Relaxed structures: P21/m V2O5(001) on R-3m Ca2PI(0001)

4 cells of V2O5(001) on 6 of Ca2PI(0001), with [1-10] along [1-100]; the film is strained by +4.7% and +3.0% in the plane and −3.3% along its normal. The learned potential PET-MAD placed the film on the substrate, for up to three pairs of terminations. DFT then relaxed up to 6 Å on each side of the interface, with the rest of the substrate held and the rest of the film rigid, and the same atoms of each slab alone.

The interface (36 Ca, 18 I, 120 O, 18 P and 48 V atoms), relaxed in r2SCAN+rVV10:
240
Lattice="-6.4335 -3.7144 0 6.4335 -11.1432 0 0 0 56" pbc="T T F"
I 4.163 -9.979 6.724
I 2.019 -6.265 6.724
I -0.126 -2.55 6.724
Ca 4.15 -7.512 8.771
Ca 2.006 -3.798 8.771
Ca -0.139 -0.083 8.771
Ca 2.249 -11.088 8.95
Ca 0.105 -7.373 8.95
Ca -2.04 -3.659 8.95
P 0.001 -12.382 10.156
P -2.144 -8.668 10.156
P -4.289 -4.954 10.156
P 2.139 -8.674 10.392
P -0.006 -4.959 10.392
P -2.151 -1.245 10.392
Ca -0.055 -9.94 11.633
Ca -2.2 -6.225 11.633
Ca -4.344 -2.511 11.633
Ca 4.337 -9.881 11.713
Ca 2.193 -6.166 11.713
Ca 0.048 -2.452 11.713
I 2.144 -11.143 13.946
I 0 -7.429 13.946
I 4.289 -7.429 13.946
I -2.145 -3.714 13.946
I 2.144 -3.714 13.946
I 0 0 13.946
Ca 0 -12.381 16.229
Ca -2.144 -8.667 16.229
Ca 2.144 -8.667 16.229
Ca -4.289 -4.952 16.229
Ca 0 -4.952 16.229
Ca -2.145 -1.238 16.229
P 0 -9.905 17.636
P 4.289 -9.905 17.636
P -2.144 -6.191 17.636
P 2.144 -6.191 17.636
P -4.289 -2.476 17.636
P 0 -2.476 17.636
Ca 2.144 -11.143 19.043
Ca 0 -7.429 19.043
Ca 4.289 -7.429 19.043
Ca -2.145 -3.714 19.043
Ca 2.144 -3.714 19.043
Ca 0 0 19.043
I 0 -12.381 21.326
I -2.144 -8.667 21.326
I 2.144 -8.667 21.326
I -4.289 -4.952 21.326
I 0 -4.952 21.326
I -2.145 -1.238 21.326
Ca 2.136 -13.603 23.595
Ca -0.013 -10.055 23.6
Ca 4.28 -9.977 23.557
Ca 2.183 -6.096 23.58
Ca -0.048 -2.44 23.594
Ca -2.232 -6.079 23.698
P 6.408 -11.141 24.819
P 4.253 -7.426 24.853
P 2.099 -11.217 24.965
P -0.079 -7.389 25.146
P 2.14 -3.713 25.057
P -2.135 -3.627 25.052
Ca 2.22 -8.792 26.165
Ca -4.302 -4.861 26.285
Ca -0.038 -12.469 26.619
Ca -2.485 -8.997 26.601
Ca -0.04 -4.547 26.617
Ca 4.315 -12.173 26.739
I -0.107 -7.442 27.73
I 3.874 -9.381 28.369
I -5.822 -3.788 28.448
O 0.369 -11.492 28.752
O -2.945 -9.603 28.75
O 0.308 -4.094 28.797
O -2.745 -2.166 28.751
O 1.384 -9.632 30.224
O -1.793 -7.799 30.187
O 4.642 -11.546 30.328
V 0.533 -11.183 30.341
O -4.96 -5.992 30.252
V -2.699 -9.341 30.355
V 0.549 -3.754 30.391
V -2.674 -1.916 30.362
O -1.129 -10.337 30.841
O 2.111 -12.192 30.866
O 2.109 -4.777 30.882
O -1.09 -2.912 30.905
O -0.47 -12.941 31.008
O 2.716 -7.379 30.971
O -0.48 -5.562 30.964
O -3.654 -3.681 30.978
V 1.989 -8.683 31.622
V -1.229 -6.847 31.614
V -4.411 -4.961 31.64
V 5.232 -10.517 31.671
O 3.44 -9.859 31.933
O 0.21 -8.028 31.932
O -2.986 -6.168 31.939
O 0.257 -0.575 31.941
O 0.756 -10.801 32.448
O -2.444 -8.935 32.429
O 0.762 -3.416 32.469
O -2.47 -1.561 32.51
V -0.964 -10.134 32.848
V 2.245 -12.003 32.854
V 2.242 -4.569 32.869
V -0.989 -2.719 32.874
O 1.464 -13.3 33.439
O -1.742 -11.437 33.424
O 1.492 -5.89 33.444
O -1.732 -4.039 33.457
O 5.324 -10.325 33.585
O 2.099 -8.464 33.568
O -1.104 -6.613 33.567
O -4.307 -4.75 33.57
V 3.658 -9.439 34.114
V 0.452 -7.586 34.115
V -2.748 -5.736 34.116
V -5.969 -3.878 34.116
O 2.767 -11.029 34.213
O -0.445 -9.181 34.216
O -3.646 -7.332 34.224
O -0.417 -1.761 34.221
O 0.367 -11.731 35.583
O -2.85 -9.873 35.583
O 3.827 -9.103 35.63
O 0.61 -7.246 35.63
O -2.606 -5.388 35.63
O 0.367 -4.302 35.583
O -5.823 -3.531 35.63
O -2.85 -2.445 35.583
O 4.589 -11.634 36.968
O 1.373 -9.777 36.968
O -1.844 -7.919 36.968
O -5.061 -6.062 36.968
V 0.523 -11.345 37.105
V -2.693 -9.488 37.105
V 0.523 -3.916 37.105
V -2.694 -2.059 37.105
O 2.066 -12.322 37.684
O -1.151 -10.465 37.684
O 2.066 -4.894 37.684
O -1.151 -3.036 37.684
O -0.567 -13.058 37.759
O 2.65 -7.486 37.759
O -0.567 -5.629 37.759
O -3.784 -3.772 37.759
V 5.273 -10.726 38.36
V 2.056 -8.869 38.36
V -1.161 -7.011 38.36
V -4.377 -5.154 38.36
O 3.401 -9.995 38.701
O 0.185 -8.138 38.701
O -3.032 -6.281 38.701
O 0.185 -0.709 38.701
O 0.778 -10.868 39.278
O -2.439 -9.011 39.278
O 0.778 -3.439 39.278
O -2.439 -1.582 39.278
V 2.124 -11.992 39.619
V -1.093 -10.134 39.619
V 2.124 -4.563 39.619
V -1.093 -2.705 39.619
O 1.538 -13.378 40.224
O -1.679 -11.521 40.224
O 1.538 -5.95 40.224
O -1.679 -4.092 40.224
O 5.331 -10.402 40.296
O 2.114 -8.544 40.296
O -1.103 -6.687 40.296
O -4.319 -4.83 40.296
V 3.659 -9.519 40.874
V 0.442 -7.662 40.874
V -2.774 -5.805 40.874
V -5.991 -3.947 40.874
O 2.808 -11.084 41.015
O -0.409 -9.227 41.015
O -3.626 -7.37 41.015
O -0.409 -1.798 41.015
O 0.347 -11.764 42.349
O 3.564 -6.192 42.349
O 0.348 -4.335 42.349
O -2.869 -2.478 42.349
O 3.808 -9.136 42.396
O 0.591 -7.279 42.396
O -2.626 -5.422 42.396
O -5.842 -3.564 42.396
O 4.57 -11.667 43.733
O 1.353 -9.81 43.733
O -1.863 -7.952 43.733
O 1.353 -2.381 43.733
V 0.527 -11.379 43.857
V -2.69 -9.521 43.857
V 0.527 -3.95 43.857
V -2.69 -2.093 43.857
O 2.068 -12.371 44.438
O -1.148 -10.514 44.438
O 2.068 -4.942 44.438
O -1.148 -3.085 44.438
O -0.492 -13.107 44.532
O 2.725 -7.536 44.532
O -0.492 -5.679 44.532
O -3.709 -3.822 44.532
V 5.274 -10.75 45.104
V 2.058 -8.893 45.104
V -1.159 -7.035 45.104
V -4.376 -5.178 45.104
O 3.389 -10.004 45.409
O 0.172 -8.146 45.409
O -3.044 -6.289 45.409
O 0.172 -0.718 45.409
O 0.726 -10.996 46.064
O -2.491 -9.139 46.064
O 0.726 -3.567 46.064
O -2.491 -1.71 46.064
V 2.066 -12.108 46.379
V -1.151 -10.251 46.379
V 2.066 -4.679 46.379
V -1.151 -2.822 46.379
O 1.39 -13.448 46.99
O -1.827 -11.591 46.99
O 5.266 -10.489 47.042
O 2.05 -8.631 47.042
O -1.167 -6.774 47.042
O 1.39 -6.019 46.99
O -4.384 -4.917 47.042
O -1.827 -4.162 46.99
V 3.614 -9.624 47.628
V 0.397 -7.766 47.628
V -2.82 -5.909 47.628
V -6.036 -4.052 47.628
O 2.755 -11.191 47.74
O -0.462 -9.334 47.74
O -3.679 -7.477 47.74
O -0.462 -1.905 47.74
O 3.808 -9.271 49.132
O 0.591 -7.414 49.132
O -2.626 -5.557 49.132
O -5.843 -3.7 49.132

The strained slab of P21/m V2O5(001) alone (120 O and 48 V atoms), relaxed in r2SCAN+rVV10:
168
Lattice="-6.4335 -3.7144 0 6.4335 -11.1432 0 0 0 33.6" pbc="T T F"
O 0.274 -11.679 6.666
O 3.491 -6.107 6.665
O 0.274 -4.25 6.665
O -2.943 -2.393 6.666
O 4.583 -11.617 8.045
O 1.366 -9.76 8.045
O -1.851 -7.903 8.044
O -5.067 -6.045 8.044
V 0.481 -11.326 8.169
V -2.736 -9.469 8.168
V 0.481 -3.897 8.168
V -2.736 -2.04 8.169
O 2.059 -12.32 8.739
O -1.157 -10.463 8.739
O 2.059 -4.891 8.739
O -1.157 -3.034 8.739
O -0.498 -13.08 8.815
O 2.719 -7.509 8.815
O -0.498 -5.652 8.815
O -3.715 -3.795 8.815
V 5.256 -10.715 9.412
V 2.04 -8.858 9.412
V -1.177 -7.001 9.412
V -4.394 -5.144 9.412
O 3.386 -9.979 9.748
O 0.169 -8.122 9.748
O -3.048 -6.265 9.748
O 0.169 -0.694 9.748
O 0.731 -10.919 10.356
O -2.486 -9.062 10.356
O 0.731 -3.49 10.356
O -2.486 -1.633 10.356
V 2.071 -12.047 10.688
V -1.146 -10.189 10.688
V 2.071 -4.618 10.688
V -1.146 -2.761 10.688
O 1.4 -13.407 11.26
O -1.817 -11.55 11.26
O 1.4 -5.978 11.259
O -1.817 -4.121 11.259
O 5.268 -10.437 11.361
O 2.051 -8.58 11.361
O -1.166 -6.722 11.361
O -4.383 -4.865 11.361
V 3.604 -9.564 11.931
V 0.388 -7.707 11.931
V -2.829 -5.849 11.931
V -6.046 -3.992 11.931
O 2.756 -11.14 12.059
O -0.461 -9.283 12.059
O -3.678 -7.426 12.059
O -0.461 -1.854 12.059
O 0.312 -11.822 13.393
O 3.772 -9.194 13.441
O 0.555 -7.337 13.441
O 3.528 -6.25 13.393
O -2.662 -5.48 13.441
O 0.312 -4.393 13.393
O -5.878 -3.623 13.441
O -2.905 -2.536 13.393
O 4.534 -11.725 14.778
O 1.318 -9.868 14.778
O -1.899 -8.011 14.778
O 1.317 -2.439 14.778
V 0.468 -11.436 14.915
V -2.749 -9.579 14.915
V 0.468 -4.007 14.915
V -2.749 -2.15 14.915
O 2.011 -12.414 15.494
O -1.206 -10.556 15.494
O 2.011 -4.985 15.494
O -1.206 -3.128 15.494
O -0.622 -13.149 15.57
O 2.595 -7.578 15.57
O -0.622 -5.721 15.57
O -3.839 -3.863 15.57
V 5.218 -10.817 16.17
V 2.001 -8.96 16.17
V -1.216 -7.103 16.17
V -4.433 -5.245 16.17
O 3.346 -10.086 16.511
O 0.13 -8.229 16.511
O -3.087 -6.372 16.511
O 0.13 -0.8 16.511
O 0.723 -10.959 17.088
O -2.494 -9.102 17.088
O 0.723 -3.53 17.088
O -2.494 -1.673 17.088
V 2.069 -12.083 17.43
V -1.148 -10.226 17.43
V 2.069 -4.654 17.43
V -1.148 -2.797 17.43
O 1.482 -13.47 18.034
O -1.734 -11.612 18.034
O 1.482 -6.041 18.034
O -1.734 -4.184 18.034
O 5.276 -10.493 18.106
O 2.059 -8.636 18.106
O -1.158 -6.778 18.106
O -4.375 -4.921 18.106
V 3.604 -9.61 18.685
V 0.387 -7.753 18.685
V -2.829 -5.896 18.685
V -6.046 -4.039 18.685
O 2.753 -11.175 18.825
O -0.464 -9.318 18.825
O -3.681 -7.461 18.825
O -0.464 -1.889 18.825
O 0.292 -11.855 20.159
O 3.753 -9.227 20.206
O 0.536 -7.37 20.206
O 3.509 -6.284 20.159
O -2.681 -5.513 20.206
O 0.292 -4.426 20.159
O -5.897 -3.656 20.206
O -2.924 -2.569 20.159
O 4.515 -11.758 21.544
O 1.298 -9.901 21.544
O -1.918 -8.044 21.544
O 1.298 -2.472 21.544
V 0.472 -11.47 21.667
V -2.745 -9.613 21.667
V 0.472 -4.041 21.667
V -2.745 -2.184 21.667
O 2.013 -12.462 22.249
O -1.203 -10.605 22.249
O 2.013 -5.033 22.249
O -1.203 -3.176 22.249
O -0.547 -13.199 22.343
O 2.67 -7.627 22.343
O -0.547 -5.77 22.343
O -3.764 -3.913 22.343
V 5.219 -10.841 22.914
V 2.003 -8.984 22.914
V -1.214 -7.127 22.914
V -4.431 -5.269 22.914
O 3.334 -10.095 23.22
O 0.117 -8.238 23.22
O -3.099 -6.381 23.22
O 0.117 -0.809 23.22
O 0.671 -11.087 23.874
O -2.546 -9.23 23.874
O 0.671 -3.658 23.874
O -2.546 -1.801 23.874
V 2.01 -12.199 24.189
V -1.206 -10.342 24.189
V 2.01 -4.77 24.189
V -1.206 -2.913 24.189
O 1.335 -13.539 24.801
O 4.552 -7.968 24.801
O 1.335 -6.11 24.801
O -1.882 -4.253 24.801
O 5.211 -10.58 24.852
O 1.995 -8.723 24.852
O -1.222 -6.866 24.852
O -4.439 -5.008 24.852
V 3.559 -9.715 25.439
V 0.342 -7.858 25.439
V -2.875 -6.001 25.439
V -6.091 -4.143 25.439
O 2.7 -11.282 25.55
O -0.517 -9.425 25.55
O -3.734 -7.568 25.55
O -0.517 -1.996 25.55
O 3.753 -9.363 26.943
O 0.536 -7.505 26.943
O -2.681 -5.648 26.943
O -5.898 -3.791 26.943
